Relaxed structures from a DFT study of the etch step (*O)Si(OH)3 + HF(g) → *OH + SiF(OH)3(g) (HF breaking the last Si-O back bond; once the site has reacted with 2 H2O) on amorphous SiO2 with 4.1 OH per nm²

They can include metastable forms, forms that only their symmetry keeps from distorting, and reference structures, such as a clean host or a free molecule. Many lattices were held, and may come from another functional. Learned potentials proposed many of the starting structures, and made any amorphous part.

A slab (1 F, 17 H, 62 O and 29 Si atoms), relaxed in r2SCAN+rVV10 with the first 34 atoms held:
109
Lattice="12.0481 0 0 -0.1842 12.0409 0 0 0 25" pbc="T T F"
H 6.495 8.504 6
H 1.397 2.37 6.221
H 5.891 4.253 6.189
H 11.44 11.547 6.235
O 0.269 11.591 6.618
O 0.771 2.226 6.933
O 8.161 3.645 7.092
H 10.633 4.226 7.212
Si 6.606 3.958 7.436
Si 6.571 8.685 7.449
Si 0.771 0.764 7.654
O 7.192 10.182 7.744
H 2.94 4.14 7.884
Si 9.444 3.98 8.027
O 5.941 2.668 8.148
O 7.549 7.546 8.092
O 5.076 8.57 8.086
O 2.237 0.405 8.21
O 6.488 5.182 8.481
O 9.145 0.083 8.704
O 11.695 0.874 8.784
O 9.067 5.368 8.81
O 3.884 10.753 8.875
O 9.703 2.679 8.951
Si 7.654 6.183 8.968
Si 7.948 10.878 9.001
Si 3.326 0.06 9.347
Si 10.2 1.178 9.301
Si 4.285 9.267 9.312
O 8.806 9.659 9.647
O 2.968 8.441 9.835
O 6.863 11.426 10.101
O 5.329 9.28 10.562
O 2.308 11.819 10.685
Si 2.944 4.264 9.349
O 2.943 5.863 9.488
Si 5.348 2.525 9.649
O 4.476 1.156 9.662
O 4.32 3.717 9.99
O 1.717 3.563 10.193
O 7.358 6.457 10.535
O 6.621 2.7 10.629
Si 2.868 7.018 10.584
O 10.26 1.005 10.901
Si 9.286 9.541 11.192
O 1.463 6.787 11.363
O 10.854 9.845 11.373
O 4.173 7.03 11.555
Si 1.25 3.238 11.721
Si 7.162 11.553 11.714
O 11.7 3.035 11.796
O 8.99 8.07 11.764
O 9.067 3.121 11.878
Si 4.991 8.401 11.912
Si 7.528 2.587 11.967
Si 7.693 7.126 11.957
O 8.449 10.634 12.037
Si 10.363 2.147 12.05
Si 2.046 0.246 12.153
O 7.686 1.001 12.189
O 1.988 1.88 12.279
O 0.368 11.739 12.318
O 6.426 7.99 12.513
O 1.662 4.504 12.682
Si 11.655 10.365 12.672
Si 1.242 6.077 12.802
O 6.018 11.093 12.773
O 4.008 9.231 12.888
O 4.471 2.629 12.957
H 3.534 2.483 13.126
O 8.052 6.055 13.11
O 0.633 9.18 13.075
O 6.876 3.355 13.21
O 2.81 11.611 13.282
O 11.762 6.169 13.372
O 10.398 1.42 13.488
O 2.081 7.028 13.84
Si 5.433 3.464 13.944
O 10.672 10.785 13.886
Si 3.465 10.294 13.98
O 4.953 4.995 14.126
Si 1.347 8.415 14.321
Si 6.162 11.11 14.417
Si 10.641 0.227 14.562
H 5.424 5.639 14.669
Si 8.322 6.356 14.681
Si 11.26 6.678 14.847
O 9.729 7.162 14.809
O 2.398 9.483 14.921
O 7.203 9.951 14.909
O 4.672 10.755 14.939
O 6.872 0.466 15.025
H 6.294 1.262 15.183
H 6.993 8.087 15.195
H 8.069 10.284 15.198
O 11.999 0.663 15.349
O 0.174 7.905 15.334
H 8.521 0.439 15.411
O 5.509 2.669 15.377
O 7.087 7.129 15.365
O 8.464 4.938 15.505
O 9.402 0.038 15.576
H 9.376 4.727 15.766
O 11.247 5.42 15.894
H -0.004 4.902 16.03
H 0.18 0.163 16.137
H 5.86 3.173 16.141
H 7.439 4.513 16.569
F 6.733 4.197 17.153

A slab (1 F, 17 H, 62 O and 29 Si atoms), relaxed in r2SCAN+rVV10 with the first 34 atoms held:
109
Lattice="12.0481 0 0 -0.1842 12.0409 0 0 0 25" pbc="T T F"
H 6.495 8.504 6
H 1.397 2.37 6.221
H 5.891 4.253 6.189
H 11.44 11.547 6.235
O 0.269 11.591 6.618
O 0.771 2.226 6.933
O 8.161 3.645 7.092
H 10.633 4.226 7.212
Si 6.606 3.958 7.436
Si 6.571 8.685 7.449
Si 0.771 0.764 7.654
O 7.192 10.182 7.744
H 2.94 4.14 7.884
Si 9.444 3.98 8.027
O 5.941 2.668 8.148
O 7.549 7.546 8.092
O 5.076 8.57 8.086
O 2.237 0.405 8.21
O 6.488 5.182 8.481
O 9.145 0.083 8.704
O 11.695 0.874 8.784
O 9.067 5.368 8.81
O 3.884 10.753 8.875
O 9.703 2.679 8.951
Si 7.654 6.183 8.968
Si 7.948 10.878 9.001
Si 3.326 0.06 9.347
Si 10.2 1.178 9.301
Si 4.285 9.267 9.312
O 8.806 9.659 9.647
O 2.968 8.441 9.835
O 6.863 11.426 10.101
O 5.329 9.28 10.562
O 2.308 11.819 10.685
Si 2.962 4.269 9.356
O 2.973 5.867 9.498
Si 5.35 2.52 9.641
O 4.485 1.15 9.667
O 4.34 3.716 9.997
O 1.743 3.565 10.199
O 6.693 2.716 10.537
O 7.367 6.435 10.548
Si 2.862 7.022 10.594
O 10.226 0.985 10.9
Si 9.281 9.542 11.201
O 1.447 6.792 11.347
O 10.844 9.853 11.393
O 4.163 7.049 11.576
Si 1.282 3.233 11.73
Si 7.15 11.552 11.715
O 11.736 2.959 11.757
O 8.975 8.068 11.776
Si 7.557 2.564 11.869
O 9.086 3.12 11.856
Si 4.98 8.422 11.918
Si 10.384 2.127 12.041
Si 7.676 7.132 11.968
O 8.438 10.639 12.036
Si 2.046 0.256 12.155
O 7.672 1.013 12.203
O 2.071 1.892 12.269
O 0.355 11.777 12.315
O 6.419 8.007 12.509
O 1.553 4.522 12.679
Si 11.656 10.39 12.683
H 4.108 1.975 12.769
O 5.023 2.277 12.761
Si 1.182 6.097 12.793
O 6.005 11.111 12.77
O 4.009 9.257 12.889
O 6.944 3.543 13.101
O 0.654 9.225 13.077
H 7.433 4.406 13.211
O 7.973 6.051 13.16
O 4.253 4.608 13.279
O 11.712 6.247 13.348
O 2.802 11.615 13.284
O 10.37 1.44 13.492
H 4.238 5.465 13.716
O 2.064 7.034 13.817
Si 5.288 3.506 13.884
O 10.663 10.814 13.889
Si 3.457 10.303 13.994
Si 1.341 8.425 14.325
Si 6.137 11.187 14.416
Si 10.628 0.24 14.569
Si 8.292 6.489 14.746
O 9.717 7.255 14.74
Si 11.233 6.714 14.854
O 2.413 9.47 14.927
O 7.251 10.119 14.934
O 4.668 10.773 14.944
O 6.753 0.598 14.986
F 6.013 4.602 14.97
H 6.029 1.269 15.096
O 4.916 2.495 15.177
H 7.14 8.361 15.218
H 8.084 10.517 15.246
O 0.165 7.936 15.325
O 11.998 0.521 15.39
H 8.508 0.598 15.356
O 7.131 7.394 15.365
O 9.339 0.119 15.541
O 8.524 5.102 15.568
H 7.697 4.629 15.744
H 0.016 1.312 15.929
O 11.344 5.492 15.906
H 4.964 2.938 16.03
H 10.501 5.049 16.081

A slab (1 F, 17 H, 62 O and 29 Si atoms), relaxed in r2SCAN+rVV10 with the first 34 atoms held:
109
Lattice="12.0481 0 0 -0.1842 12.0409 0 0 0 25" pbc="T T F"
H 6.495 8.504 6
H 1.397 2.37 6.221
H 5.891 4.253 6.189
H 11.44 11.547 6.235
O 0.269 11.591 6.618
O 0.771 2.226 6.933
O 8.161 3.645 7.092
H 10.633 4.226 7.212
Si 6.606 3.958 7.436
Si 6.571 8.685 7.449
Si 0.771 0.764 7.654
O 7.192 10.182 7.744
H 2.94 4.14 7.884
Si 9.444 3.98 8.027
O 5.941 2.668 8.148
O 7.549 7.546 8.092
O 5.076 8.57 8.086
O 2.237 0.405 8.21
O 6.488 5.182 8.481
O 9.145 0.083 8.704
O 11.695 0.874 8.784
O 9.067 5.368 8.81
O 3.884 10.753 8.875
O 9.703 2.679 8.951
Si 7.654 6.183 8.968
Si 7.948 10.878 9.001
Si 3.326 0.06 9.347
Si 10.2 1.178 9.301
Si 4.285 9.267 9.312
O 8.806 9.659 9.647
O 2.968 8.441 9.835
O 6.863 11.426 10.101
O 5.329 9.28 10.562
O 2.308 11.819 10.685
Si 2.962 4.271 9.357
O 2.98 5.87 9.501
Si 5.347 2.516 9.64
O 4.487 1.145 9.661
O 4.339 3.712 9.995
O 1.737 3.581 10.198
O 6.685 2.697 10.543
O 7.362 6.438 10.547
Si 2.859 7.023 10.596
O 10.236 0.992 10.901
Si 9.281 9.535 11.198
O 1.443 6.801 11.347
O 10.843 9.858 11.383
O 4.156 7.052 11.587
O 11.718 2.998 11.749
Si 1.271 3.248 11.728
Si 7.156 11.549 11.715
O 8.979 8.06 11.775
Si 7.55 2.552 11.876
O 9.075 3.123 11.857
Si 4.977 8.425 11.918
Si 10.383 2.144 12.036
Si 7.673 7.133 11.966
O 8.43 10.619 12.041
Si 2.05 0.278 12.149
O 7.706 1.002 12.202
O 2.031 1.902 12.261
O 0.371 11.767 12.324
O 6.418 8.013 12.508
O 1.547 4.536 12.682
Si 11.656 10.389 12.674
O 5.095 2.149 12.779
Si 1.173 6.108 12.793
O 6.006 11.127 12.777
O 4.007 9.269 12.884
H 4.479 1.468 13.068
O 6.928 3.54 13.091
O 0.644 9.215 13.066
H 7.398 4.415 13.194
O 4.268 4.503 13.208
O 7.96 6.048 13.157
O 2.842 11.657 13.274
O 11.703 6.259 13.35
O 10.387 1.453 13.489
H 4.257 5.38 13.603
O 2.057 7.044 13.819
Si 5.271 3.416 13.881
O 10.659 10.815 13.877
Si 3.458 10.319 13.986
Si 1.333 8.436 14.321
Si 6.147 11.177 14.422
Si 10.64 0.244 14.556
Si 8.28 6.474 14.745
O 9.703 7.244 14.751
Si 11.227 6.722 14.858
O 2.398 9.499 14.911
O 7.259 10.106 14.932
O 4.672 10.773 14.943
O 6.755 0.587 15.008
F 5.961 4.497 14.997
H 6.018 1.233 15.152
O 4.819 2.411 15.16
H 7.124 8.341 15.217
H 8.097 10.502 15.235
O 0.156 7.95 15.325
O 12.014 0.509 15.377
H 8.525 0.605 15.359
O 7.113 7.374 15.363
O 9.352 0.118 15.532
O 8.496 5.08 15.556
H 7.667 4.606 15.722
H 0.057 1.314 15.891
O 11.35 5.504 15.913
H 4.791 2.861 16.01
H 10.515 5.047 16.087

A slab (1 F, 17 H, 62 O and 29 Si atoms), relaxed in r2SCAN+rVV10 with the first 34 atoms held:
109
Lattice="12.0481 0 0 -0.1842 12.0409 0 0 0 25" pbc="T T F"
H 6.495 8.504 6
H 1.397 2.37 6.221
H 5.891 4.253 6.189
H 11.44 11.547 6.235
O 0.269 11.591 6.618
O 0.771 2.226 6.933
O 8.161 3.645 7.092
H 10.633 4.226 7.212
Si 6.606 3.958 7.436
Si 6.571 8.685 7.449
Si 0.771 0.764 7.654
O 7.192 10.182 7.744
H 2.94 4.14 7.884
Si 9.444 3.98 8.027
O 5.941 2.668 8.148
O 7.549 7.546 8.092
O 5.076 8.57 8.086
O 2.237 0.405 8.21
O 6.488 5.182 8.481
O 9.145 0.083 8.704
O 11.695 0.874 8.784
O 9.067 5.368 8.81
O 3.884 10.753 8.875
O 9.703 2.679 8.951
Si 7.654 6.183 8.968
Si 7.948 10.878 9.001
Si 3.326 0.06 9.347
Si 10.2 1.178 9.301
Si 4.285 9.267 9.312
O 8.806 9.659 9.647
O 2.968 8.441 9.835
O 6.863 11.426 10.101
O 5.329 9.28 10.562
O 2.308 11.819 10.685
Si 2.946 4.261 9.351
O 2.963 5.859 9.485
Si 5.344 2.519 9.641
O 4.479 1.151 9.662
O 4.319 3.706 10.004
O 1.723 3.553 10.186
O 7.379 6.473 10.538
O 6.598 2.675 10.642
Si 2.873 7.017 10.579
O 10.235 1.004 10.902
Si 9.292 9.56 11.192
O 1.45 6.799 11.323
O 10.85 9.909 11.354
O 4.179 7.022 11.552
Si 1.275 3.224 11.723
Si 7.151 11.545 11.716
O 11.724 2.984 11.778
O 9.015 8.089 11.774
O 9.057 3.123 11.899
Si 4.99 8.399 11.91
Si 10.364 2.147 12.047
Si 7.518 2.576 11.969
Si 7.713 7.15 11.964
O 8.438 10.632 12.041
Si 2.064 0.267 12.156
O 7.676 0.993 12.197
O 2.068 1.896 12.274
O 0.377 11.785 12.333
O 6.432 8.004 12.508
O 1.604 4.52 12.654
Si 1.178 6.082 12.748
Si 11.651 10.408 12.663
O 5.996 11.085 12.764
O 3.978 9.223 12.862
O 0.619 9.211 13.036
O 8.077 6.088 13.114
O 6.738 3.342 13.159
H 5.092 4.137 13.259
O 11.68 6.166 13.265
O 2.824 11.626 13.303
O 10.377 1.446 13.494
O 4.231 4.31 13.683
O 1.99 7.019 13.821
H 7.258 3.775 13.87
O 10.663 10.811 13.88
Si 3.434 10.254 13.981
Si 1.258 8.412 14.3
Si 6.133 11.124 14.412
H 3.722 1.287 14.463
Si 10.626 0.241 14.559
Si 8.211 6.225 14.733
Si 11.336 6.489 14.833
O 4.35 1.869 14.91
O 2.347 9.451 14.899
O 7.258 10.072 14.934
O 4.657 10.696 14.931
O 6.715 0.548 14.98
H 5.966 1.184 14.997
Si 4 3.464 15.031
O 9.76 6.574 15.083
O 0.027 7.905 15.245
H 7.244 8.24 15.227
H 8.083 10.501 15.231
O 7.824 4.731 15.286
O 11.995 0.521 15.385
H 8.511 0.599 15.352
H 1.92 4.346 15.363
O 7.221 7.283 15.415
O 9.326 0.089 15.513
O 2.504 3.619 15.608
H 0.12 1.401 15.728
O -0.027 5.256 15.665
H 7.064 4.672 15.88
F 5.085 3.926 16.115
H 11.921 5.24 16.62

A slab (1 F, 17 H, 62 O and 29 Si atoms), relaxed in r2SCAN+rVV10 with the first 34 atoms held:
109
Lattice="12.0481 0 0 -0.1842 12.0409 0 0 0 25" pbc="T T F"
H 6.495 8.504 6
H 1.397 2.37 6.221
H 5.891 4.253 6.189
H 11.44 11.547 6.235
O 0.269 11.591 6.618
O 0.771 2.226 6.933
O 8.161 3.645 7.092
H 10.633 4.226 7.212
Si 6.606 3.958 7.436
Si 6.571 8.685 7.449
Si 0.771 0.764 7.654
O 7.192 10.182 7.744
H 2.94 4.14 7.884
Si 9.444 3.98 8.027
O 5.941 2.668 8.148
O 7.549 7.546 8.092
O 5.076 8.57 8.086
O 2.237 0.405 8.21
O 6.488 5.182 8.481
O 9.145 0.083 8.704
O 11.695 0.874 8.784
O 9.067 5.368 8.81
O 3.884 10.753 8.875
O 9.703 2.679 8.951
Si 7.654 6.183 8.968
Si 7.948 10.878 9.001
Si 3.326 0.06 9.347
Si 10.2 1.178 9.301
Si 4.285 9.267 9.312
O 8.806 9.659 9.647
O 2.968 8.441 9.835
O 6.863 11.426 10.101
O 5.329 9.28 10.562
O 2.308 11.819 10.685
Si 2.95 4.261 9.35
O 2.961 5.86 9.502
O 4.479 1.156 9.658
Si 5.355 2.522 9.651
O 4.326 3.716 10.002
O 1.721 3.551 10.18
O 7.362 6.47 10.534
O 6.648 2.722 10.608
Si 2.859 7.022 10.59
O 10.253 1.009 10.901
Si 9.291 9.554 11.192
O 1.45 6.789 11.353
O 10.855 9.873 11.36
O 4.171 7.024 11.576
Si 1.258 3.238 11.715
Si 7.155 11.55 11.716
O 11.714 3.018 11.795
O 9.004 8.083 11.766
Si 7.542 2.582 11.948
O 9.077 3.126 11.899
Si 4.992 8.417 11.92
Si 7.706 7.145 11.958
O 8.444 10.637 12.037
Si 10.373 2.142 12.057
Si 2.039 0.239 12.153
O 7.689 1.002 12.177
O 2.02 1.883 12.263
O 0.35 11.769 12.313
O 6.428 8 12.507
O 1.683 4.512 12.649
H 3.645 2.247 12.727
O 4.612 2.319 12.735
Si 11.654 10.38 12.666
Si 1.214 6.072 12.793
O 6.008 11.105 12.773
O 3.998 9.237 12.882
H 4.666 5.428 12.994
O 0.649 9.204 13.041
O 8.054 6.075 13.1
O 6.869 3.35 13.205
O 2.789 11.6 13.282
O 11.743 6.135 13.36
O 10.392 1.413 13.489
Si 5.313 3.375 13.739
O 4.72 4.872 13.782
O 2.056 7.028 13.824
O 10.671 10.783 13.884
Si 3.446 10.286 13.988
Si 1.313 8.417 14.305
Si 6.136 11.156 14.422
Si 10.625 0.219 14.564
H 7.887 4.12 14.629
Si 8.261 6.281 14.707
Si 11.33 6.552 14.907
O 2.378 9.47 14.914
O 7.229 10.063 14.935
O 4.655 10.758 14.937
O 6.782 0.553 15.001
O 9.759 6.832 14.97
H 6.149 1.296 15.157
O 5.273 2.759 15.242
H 8.073 10.463 15.22
O 8.074 4.772 15.33
O 0.118 7.92 15.283
H 7.2 8.202 15.271
H 8.517 0.527 15.416
O 11.958 0.654 15.382
O 7.189 7.238 15.409
O 9.34 0.01 15.523
O 11.669 5.36 15.945
H 5.559 3.303 16.01
H 0.084 0.231 16.225
H 0.531 5.206 16.209
H 7.131 4.469 16.53
F 6.439 4.155 17.13

A slab (1 F, 17 H, 62 O and 29 Si atoms), relaxed in r2SCAN+rVV10 with the first 34 atoms held:
109
Lattice="12.0481 0 0 -0.1842 12.0409 0 0 0 25" pbc="T T F"
H 6.495 8.504 6
H 1.397 2.37 6.221
H 5.891 4.253 6.189
H 11.44 11.547 6.235
O 0.269 11.591 6.618
O 0.771 2.226 6.933
O 8.161 3.645 7.092
H 10.633 4.226 7.212
Si 6.606 3.958 7.436
Si 6.571 8.685 7.449
Si 0.771 0.764 7.654
O 7.192 10.182 7.744
H 2.94 4.14 7.884
Si 9.444 3.98 8.027
O 5.941 2.668 8.148
O 7.549 7.546 8.092
O 5.076 8.57 8.086
O 2.237 0.405 8.21
O 6.488 5.182 8.481
O 9.145 0.083 8.704
O 11.695 0.874 8.784
O 9.067 5.368 8.81
O 3.884 10.753 8.875
O 9.703 2.679 8.951
Si 7.654 6.183 8.968
Si 7.948 10.878 9.001
Si 3.326 0.06 9.347
Si 10.2 1.178 9.301
Si 4.285 9.267 9.312
O 8.806 9.659 9.647
O 2.968 8.441 9.835
O 6.863 11.426 10.101
O 5.329 9.28 10.562
O 2.308 11.819 10.685
Si 2.962 4.26 9.35
O 2.969 5.86 9.502
O 4.476 1.156 9.655
Si 5.359 2.516 9.65
O 4.336 3.716 10.002
O 1.733 3.553 10.182
O 7.357 6.448 10.542
O 6.659 2.685 10.59
Si 2.862 7.021 10.587
O 10.266 1.011 10.901
Si 9.276 9.539 11.198
O 1.454 6.787 11.354
O 10.839 9.85 11.394
O 4.168 7.029 11.579
Si 1.258 3.241 11.71
Si 7.157 11.563 11.715
O 11.71 3.047 11.778
O 8.988 8.062 11.758
Si 7.547 2.59 11.942
O 9.081 3.138 11.866
Si 4.989 8.422 11.92
Si 10.373 2.162 12.041
Si 7.689 7.128 11.967
O 8.425 10.619 12.042
Si 2.031 0.236 12.151
O 7.721 1.007 12.18
O 1.992 1.877 12.267
O 0.351 11.741 12.315
O 6.422 8.005 12.506
O 1.688 4.509 12.655
Si 11.638 10.371 12.695
H 3.62 2.268 12.82
O 4.584 2.343 12.78
Si 1.242 6.074 12.798
O 5.993 11.143 12.766
O 4 9.249 12.883
H 4.69 5.455 13.007
O 0.611 9.184 13.104
O 6.856 3.381 13.15
O 8.009 6.087 13.153
O 2.782 11.605 13.286
O 11.773 6.137 13.38
O 10.414 1.45 13.482
Si 5.341 3.407 13.741
O 4.733 4.902 13.797
O 2.091 7.033 13.816
O 10.662 10.812 13.908
Si 3.454 10.3 13.988
Si 1.347 8.405 14.331
Si 6.129 11.202 14.413
Si 10.617 0.258 14.564
Si 8.289 6.449 14.719
O 9.751 7.167 14.785
Si 11.262 6.651 14.855
O 2.399 9.474 14.925
O 7.22 10.104 14.92
O 4.655 10.785 14.937
O 6.779 0.591 14.996
H 6.167 1.359 15.141
H 7.105 8.304 15.203
H 8.069 10.488 15.206
O 5.327 2.796 15.251
O 0.196 7.864 15.346
H 8.488 0.566 15.377
O 11.945 0.699 15.395
O 7.157 7.348 15.397
O 9.326 0.079 15.518
O 8.373 5.046 15.576
H 9.272 4.812 15.858
O 11.22 5.401 15.906
H 5.689 3.336 15.989
H -0.04 4.877 16.073
H 0.129 0.185 16.172
H 7.293 4.561 16.549
F 6.587 4.18 17.092

A slab (1 F, 17 H, 62 O and 29 Si atoms), relaxed in r2SCAN+rVV10 with the first 34 atoms held:
109
Lattice="12.0481 0 0 -0.1842 12.0409 0 0 0 25" pbc="T T F"
H 6.495 8.504 6
H 1.397 2.37 6.221
H 5.891 4.253 6.189
H 11.44 11.547 6.235
O 0.269 11.591 6.618
O 0.771 2.226 6.933
O 8.161 3.645 7.092
H 10.633 4.226 7.212
Si 6.606 3.958 7.436
Si 6.571 8.685 7.449
Si 0.771 0.764 7.654
O 7.192 10.182 7.744
H 2.94 4.14 7.884
Si 9.444 3.98 8.027
O 5.941 2.668 8.148
O 7.549 7.546 8.092
O 5.076 8.57 8.086
O 2.237 0.405 8.21
O 6.488 5.182 8.481
O 9.145 0.083 8.704
O 11.695 0.874 8.784
O 9.067 5.368 8.81
O 3.884 10.753 8.875
O 9.703 2.679 8.951
Si 7.654 6.183 8.968
Si 7.948 10.878 9.001
Si 3.326 0.06 9.347
Si 10.2 1.178 9.301
Si 4.285 9.267 9.312
O 8.806 9.659 9.647
O 2.968 8.441 9.835
O 6.863 11.426 10.101
O 5.329 9.28 10.562
O 2.308 11.819 10.685
Si 2.944 4.266 9.349
O 2.944 5.865 9.488
Si 5.346 2.525 9.648
O 4.477 1.155 9.662
O 4.319 3.718 9.989
O 1.716 3.565 10.192
O 7.357 6.458 10.534
O 6.618 2.701 10.629
Si 2.867 7.019 10.584
O 10.258 1.007 10.901
Si 9.285 9.542 11.193
O 1.461 6.788 11.363
O 10.851 9.845 11.377
O 4.172 7.03 11.556
Si 1.247 3.241 11.72
Si 7.162 11.553 11.714
O 11.697 3.042 11.788
O 8.987 8.072 11.767
O 9.064 3.123 11.876
Si 4.99 8.4 11.912
Si 10.363 2.152 12.047
Si 7.525 2.589 11.966
Si 7.693 7.124 11.957
O 8.449 10.635 12.038
Si 2.043 0.248 12.152
O 7.679 1.002 12.19
O 1.981 1.881 12.277
O 0.365 11.739 12.314
O 6.424 7.983 12.516
O 1.658 4.506 12.683
Si 11.652 10.367 12.675
Si 1.239 6.079 12.802
O 6.02 11.088 12.774
O 4.01 9.232 12.889
O 4.452 2.662 12.977
O 8.059 6.047 13.101
O 0.628 9.18 13.078
H 3.522 2.503 13.171
O 6.871 3.356 13.21
O 2.807 11.612 13.28
O 11.758 6.171 13.372
O 10.403 1.429 13.485
O 2.077 7.029 13.841
O 10.672 10.792 13.891
Si 5.439 3.468 13.963
Si 3.463 10.296 13.979
O 4.98 5 14.178
Si 1.343 8.416 14.324
Si 6.164 11.095 14.418
Si 10.664 0.242 14.563
H 5.478 5.641 14.701
Si 8.329 6.327 14.675
O 9.724 7.152 14.816
Si 11.259 6.675 14.85
O 2.395 9.485 14.919
O 7.185 9.918 14.909
O 4.669 10.76 14.939
O 6.896 0.441 15.03
H 6.323 1.243 15.179
H 6.96 8.024 15.193
H 8.066 10.224 15.176
O -0.001 0.675 15.31
O 0.169 7.906 15.335
H 8.549 0.434 15.42
O 5.528 2.646 15.381
O 7.078 7.071 15.367
O 8.489 4.904 15.484
O 9.446 0.082 15.604
H 9.404 4.708 15.75
O 11.252 5.414 15.894
H 0.298 0.132 16.043
H -0.004 4.882 16.006
H 5.888 3.138 16.149
H 7.476 4.472 16.561
F 6.781 4.153 17.155

A slab (1 F, 17 H, 62 O and 29 Si atoms), relaxed in r2SCAN+rVV10 with the first 34 atoms held:
109
Lattice="12.0481 0 0 -0.1842 12.0409 0 0 0 25" pbc="T T F"
H 6.495 8.504 6
H 1.397 2.37 6.221
H 5.891 4.253 6.189
H 11.44 11.547 6.235
O 0.269 11.591 6.618
O 0.771 2.226 6.933
O 8.161 3.645 7.092
H 10.633 4.226 7.212
Si 6.606 3.958 7.436
Si 6.571 8.685 7.449
Si 0.771 0.764 7.654
O 7.192 10.182 7.744
H 2.94 4.14 7.884
Si 9.444 3.98 8.027
O 5.941 2.668 8.148
O 7.549 7.546 8.092
O 5.076 8.57 8.086
O 2.237 0.405 8.21
O 6.488 5.182 8.481
O 9.145 0.083 8.704
O 11.695 0.874 8.784
O 9.067 5.368 8.81
O 3.884 10.753 8.875
O 9.703 2.679 8.951
Si 7.654 6.183 8.968
Si 7.948 10.878 9.001
Si 3.326 0.06 9.347
Si 10.2 1.178 9.301
Si 4.285 9.267 9.312
O 8.806 9.659 9.647
O 2.968 8.441 9.835
O 6.863 11.426 10.101
O 5.329 9.28 10.562
O 2.308 11.819 10.685
Si 2.939 4.254 9.354
O 2.95 5.853 9.49
Si 5.345 2.518 9.634
O 4.483 1.147 9.665
O 4.31 3.695 10.017
O 1.709 3.545 10.183
O 7.377 6.475 10.527
O 6.648 2.68 10.568
Si 2.858 7.017 10.579
O 10.226 1.029 10.905
Si 9.295 9.571 11.195
O 1.446 6.792 11.34
O 10.859 9.884 11.385
O 4.166 7.018 11.55
Si 1.271 3.23 11.728
Si 7.155 11.559 11.721
O 11.717 3.012 11.811
O 8.98 8.114 11.797
O 9.023 3.115 11.935
Si 4.996 8.384 11.908
Si 7.474 2.602 11.954
Si 7.718 7.119 11.958
O 8.481 10.692 12.027
Si 10.351 2.16 12.066
Si 2.074 0.257 12.165
O 7.57 1.02 12.238
O 2.079 1.9 12.276
O 0.378 11.788 12.327
O 6.417 7.924 12.517
O 1.687 4.52 12.647
Si 11.653 10.416 12.689
Si 1.231 6.084 12.785
O 6.059 11.008 12.785
O 4.028 9.21 12.898
O 6.632 3.426 13.05
O 8.129 5.996 13.035
O 0.625 9.227 13.085
O 11.753 6.162 13.348
O 2.837 11.588 13.269
O 10.381 1.435 13.495
H 3.641 2.347 13.584
O 2.069 7.057 13.802
O 10.668 10.857 13.9
Si 3.481 10.279 13.989
O 4.465 2.167 14.052
Si 5.612 3.264 14.301
Si 1.328 8.429 14.317
Si 6.228 10.898 14.422
Si 10.804 0.311 14.595
Si 8.402 6.052 14.633
O 4.923 4.71 14.65
O 7.106 9.579 14.838
H 5.502 5.457 14.887
Si 11.316 6.591 14.876
O 9.738 6.938 14.912
O 2.404 9.474 14.92
H 8.059 9.717 14.896
O 4.709 10.711 14.944
O 7.169 0.103 15.112
O 0.244 0.689 15.135
O 8.615 4.543 15.223
H 3.337 4.762 15.237
H 6.893 7.605 15.199
H 6.788 1.002 15.254
O 0.145 7.903 15.306
O 7.082 6.663 15.362
O 6.489 2.658 15.543
H 8.819 0.22 15.642
H 9.484 4.39 15.622
F 2.447 4.689 15.57
H 7.328 3.141 15.658
O 9.776 0.299 15.83
O 11.51 5.33 15.882
H 0.355 4.97 15.975
H 0.376 0.718 16.084

A slab (14 H, 59 O and 28 Si atoms), relaxed in r2SCAN+rVV10 with the first 34 atoms held:
101
Lattice="12.0481 0 0 -0.1842 12.0409 0 0 0 25" pbc="T T F"
H 6.495 8.504 6
H 1.397 2.37 6.221
H 5.891 4.253 6.189
H 11.44 11.547 6.235
O 0.269 11.591 6.618
O 0.771 2.226 6.933
O 8.161 3.645 7.092
H 10.633 4.226 7.212
Si 6.606 3.958 7.436
Si 6.571 8.685 7.449
Si 0.771 0.764 7.654
O 7.192 10.182 7.744
H 2.94 4.14 7.884
Si 9.444 3.98 8.027
O 5.941 2.668 8.148
O 7.549 7.546 8.092
O 5.076 8.57 8.086
O 2.237 0.405 8.21
O 6.488 5.182 8.481
O 9.145 0.083 8.704
O 11.695 0.874 8.784
O 9.067 5.368 8.81
O 3.884 10.753 8.875
O 9.703 2.679 8.951
Si 7.654 6.183 8.968
Si 7.948 10.878 9.001
Si 3.326 0.06 9.347
Si 10.2 1.178 9.301
Si 4.285 9.267 9.312
O 8.806 9.659 9.647
O 2.968 8.441 9.835
O 6.863 11.426 10.101
O 5.329 9.28 10.562
O 2.308 11.819 10.685
Si 2.94 4.269 9.352
O 2.966 5.866 9.503
Si 5.344 2.521 9.648
O 4.483 1.149 9.661
O 4.31 3.703 10.001
O 1.707 3.579 10.188
O 7.349 6.466 10.529
Si 2.868 7.025 10.595
O 6.58 2.68 10.683
O 10.26 1.041 10.905
Si 9.286 9.525 11.192
O 1.453 6.802 11.357
O 10.838 9.891 11.373
O 4.169 7.042 11.578
Si 1.277 3.246 11.731
Si 7.158 11.523 11.708
O 11.717 3.053 11.813
O 9.02 8.042 11.753
O 9.04 3.145 11.913
Si 7.695 7.136 11.95
Si 4.993 8.416 11.923
Si 7.522 2.543 11.993
Si 10.367 2.185 12.054
O 8.4 10.561 12.057
Si 2.054 0.275 12.151
O 7.756 0.96 12.152
O 2.045 1.902 12.251
O 0.361 11.791 12.318
O 6.444 8.024 12.502
O 1.687 4.527 12.669
Si 11.649 10.413 12.667
Si 1.213 6.082 12.792
O 5.974 11.149 12.755
O 4.019 9.244 12.905
O 8.011 6.046 13.091
O 0.625 9.225 13.056
O 6.743 3.066 13.315
O 11.731 6.143 13.348
O 2.797 11.61 13.276
O 10.386 1.468 13.496
O 2.034 7.042 13.839
H 7.179 3.694 13.922
O 10.658 10.829 13.878
Si 3.442 10.299 13.99
Si 1.296 8.436 14.311
H 6.533 1.465 14.361
Si 6.105 11.228 14.399
Si 10.622 0.257 14.557
Si 8.227 6.263 14.689
O 6.728 0.675 14.898
Si 11.314 6.56 14.885
O 2.375 9.476 14.917
O 4.643 10.801 14.941
O 9.734 6.8 14.952
O 7.19 10.175 14.998
O 7.992 4.739 15.24
H 8.054 10.568 15.219
H 8.494 0.602 15.306
O 0.092 7.926 15.283
H 7.196 8.212 15.251
O 11.977 0.523 15.412
O 7.176 7.25 15.395
O 9.322 0.131 15.519
H -0.016 1.334 15.923
O 11.678 5.372 15.933
H 7.911 4.603 16.187
H 0.492 5.407 16.352
